Relaxed structures from a DFT study of the gas-phase reaction CH3CH2SH + Si(OCH3)(OSiH3)3 → CH3OH + Si(OSiH3)3(SCH2CH3); second reactant: a molecular model of a methoxy group, surface modeled: silica

They can include metastable forms and fragments. Learned potentials proposed many of the starting structures.

A free molecule (2 C, 6 H and 1 S atoms, singlet), relaxed in ωB97X-D3(BJ):
9
pbc="F F F"
C -0.67 -0.106 -0.69
H -1.39 -0.846 -0.31
H -1.225 0.674 -1.236
H -0.009 -0.616 -1.408
C 0.133 0.505 0.451
H 0.843 1.261 0.083
H -0.53 1.015 1.167
S 1.026 -0.708 1.458
H 1.821 -1.18 0.485

A free molecule (2 C, 14 H, 3 O, 1 S and 4 Si atoms, singlet), relaxed in ωB97X-D3(BJ):
24
pbc="F F F"
C -0.272 2.518 -1.034
H -0.749 1.607 -1.425
H 0.645 2.694 -1.615
H -0.962 3.36 -1.208
C 0.039 2.39 0.451
H -0.868 2.191 1.038
H 0.483 3.319 0.838
S 1.266 1.1 0.849
Si 0.174 -0.636 0.366
O 0.869 -1.856 1.175
Si 1.503 -2.041 2.686
H 1.629 -3.496 2.941
H 0.607 -1.428 3.698
H 2.84 -1.402 2.753
O 0.196 -0.988 -1.224
Si 1.386 -0.964 -2.365
H 2.706 -1.212 -1.734
H 1.089 -2.027 -3.354
H 1.4 0.355 -3.044
O -1.384 -0.446 0.778
Si -2.822 -0.708 0.02
H -2.932 -2.122 -0.416
H -2.945 0.184 -1.161
H -3.899 -0.394 0.989

The products' complex (3 C, 18 H, 4 O, 1 S and 4 Si atoms, singlet), relaxed in ωB97X-D3(BJ):
30
pbc="F F F"
C -1.789 1.649 -1.78
H -1.938 0.969 -2.633
H -2.263 2.613 -2.024
H -0.709 1.817 -1.66
C -2.396 1.066 -0.51
H -2.276 1.752 0.341
H -3.475 0.892 -0.629
S -1.685 -0.557 -0.063
H 0.241 -0.873 -1.545
C 1.914 -1.383 -2.476
H 1.643 -0.967 -3.461
H 2.982 -1.192 -2.298
H 1.752 -2.476 -2.487
O 1.195 -0.758 -1.425
Si -0.144 0.109 1.242
O 0.774 -1.169 1.599
Si 1.5 -2.505 0.977
H 1.683 -3.446 2.112
H 2.83 -2.188 0.407
H 0.638 -3.159 -0.04
O -0.841 0.674 2.596
Si -2.217 0.24 3.388
H -2.324 -1.237 3.49
H -3.405 0.77 2.671
H -2.158 0.833 4.745
O 0.696 1.334 0.614
Si 2.118 1.686 -0.135
H 3.114 0.6 0.022
H 2.646 2.908 0.527
H 1.892 2 -1.565
